Relaxed surfaces of Ca3As2O6 (P-1)

Miller indices refer to the conventional cell with roughly a = 9.7 Å, b = 11.3 Å, c = 6.4 Å, alpha = 89.0°, beta = 99.0°, gamma = 96.0°. A slab's termination, or an adsorbate's site, needn't be the most stable one. Unless it was free, the lattice is the bulk crystal's, which may come from another functional.

A (010) slab (8 As, 12 Ca and 24 O atoms), relaxed in r2SCAN:
44
Lattice="6.4359 0 0 -1.6323 9.4101 0 0 0 25.0489" pbc="T T F"
O 2.542 2.914 7.726
O 0.757 8.765 7.661
As -0.482 7.571 7.956
As 4.242 3.044 8.18
Ca 1.022 1.385 8.46
Ca 2.784 8.584 8.544
O 4.816 1.434 8.668
Ca 1.874 4.766 8.984
O -1.423 8.708 8.963
O 0.202 6.565 9.294
O 3.219 6.47 9.518
O 3.856 3.638 9.844
O 0.416 3.483 10.129
O 1.893 1.323 10.595
Ca 5.275 5.232 10.609
O 2.172 8.625 10.783
Ca 4.213 1.569 10.955
Ca -0.278 8.534 10.991
As 2.716 6.978 11.142
As 1.101 2.623 11.52
O 4.347 7.202 11.768
O -0.264 1.713 12.151
O -0.399 4.904 12.898
O -0.206 8.825 13.281
As 4.672 3.994 13.529
As 1.425 9.048 13.907
Ca 1.561 5.048 14.094
Ca 4.419 7.492 14.058
O 1.969 7.402 14.266
Ca 0.498 1.384 14.44
O 3.88 5.294 14.454
O 5.357 3.134 14.92
O 1.918 2.978 15.205
O 2.554 0.147 15.531
O 5.572 0.051 15.754
Ca 3.899 1.85 16.065
O -0.872 7.319 16.086
O 0.957 5.183 16.381
Ca 1.357 7.442 16.504
Ca 4.752 5.232 16.589
As 1.531 3.573 16.869
As 4.623 8.456 17.093
O 3.231 3.703 17.323
O 3.384 7.262 17.388

A (1-10) slab (16 As, 24 Ca and 48 O atoms), relaxed in r2SCAN with the first 46 atoms held:
88
Lattice="6.4359 0 0 1.1475 13.7488 0 0 0 31.6302" pbc="T T F"
As 5.304 9.747 11.907
As 1.795 12.266 12.077
O 4.233 4.706 12.413
O 4.352 1.447 12.506
O 4.543 8.262 12.535
Ca 0.442 1.666 12.721
Ca 2.244 8.703 12.65
O 6.696 9.815 12.986
Ca 2.099 5.251 13.121
O 6.297 5.858 13.326
As 5.444 4.358 13.649
O 1.155 12.983 13.579
O 4.491 13.124 13.806
As 3.842 1.044 14.13
O 2.211 1.748 14.334
O 2.656 7.178 14.428
Ca 5.065 7.335 14.578
Ca 5.956 11.518 14.585
O 4.61 4.771 15.156
O 1.597 4.888 15.431
Ca 2.617 13.296 15.4
O 5.041 9.409 15.529
As 3.392 10.026 15.672
As 2.074 6.502 15.958
O 6.861 7.12 16.102
Ca 2.849 3.232 16.231
O 3.869 11.64 16.199
O 7.293 11.757 16.474
Ca 5.946 5.01 17.046
Ca 6.837 9.194 17.052
O 2.81 9.35 17.203
O 2.108 1.031 17.296
As 0.477 1.735 17.5
O 0.975 3.404 17.824
As 6.458 12.171 17.982
O 4.311 3.545 18.051
O 5.605 10.67 18.304
Ca 3.368 11.277 18.509
O 5.206 6.714 18.644
Ca 3.876 1.114 18.909
Ca 3.222 7.825 18.98
O 6.402 1.332 19.124
O 0.923 8.266 19.095
O 1.233 11.822 19.217
As 3.672 4.263 19.554
As 6.598 6.781 19.723
As 4.236 12.13 7.808
O 5.516 10.983 8.249
O 2.876 11.067 8.258
Ca 4.214 9.248 8.899
O 4.17 13.192 9.234
Ca 1.03 0.525 9.446
O 2.061 2.559 9.388
Ca 0.972 10.589 9.356
O 3.86 6.9 9.669
As 2.155 7.279 9.827
As 0.808 3.533 10.143
O 2.417 9.015 10.272
O 6.037 2.242 10.401
O 5.932 9.027 10.439
O 6.986 12.39 10.834
Ca 3.803 2.975 10.923
Ca 5.566 6.664 11.204
O 1.639 6.78 11.442
Ca 4.881 13.139 11.386
O 1.501 0.013 11.565
O 1.57 3.471 11.756
O 3.896 13.057 19.874
O 2.818 2.767 20.065
Ca 0.585 3.389 20.244
O 3.827 9.749 20.188
Ca 6.336 9.865 20.426
Ca 1.663 13.554 20.707
O 4.916 4.139 20.797
O 4.717 0.537 21.229
O 5.97 7.501 21.192
O 3.049 7.513 21.358
As 4.659 12.995 21.488
As 3.311 9.25 21.804
O 1.607 9.629 21.961
O 2.258 0.22 22.243
Ca 3.289 2.254 22.184
Ca 4.494 5.939 22.274
O 1.296 3.337 22.396
Ca 1.253 7.28 22.731
O 2.59 5.462 23.372
O 6.386 5.545 23.381
As 1.23 4.398 23.822
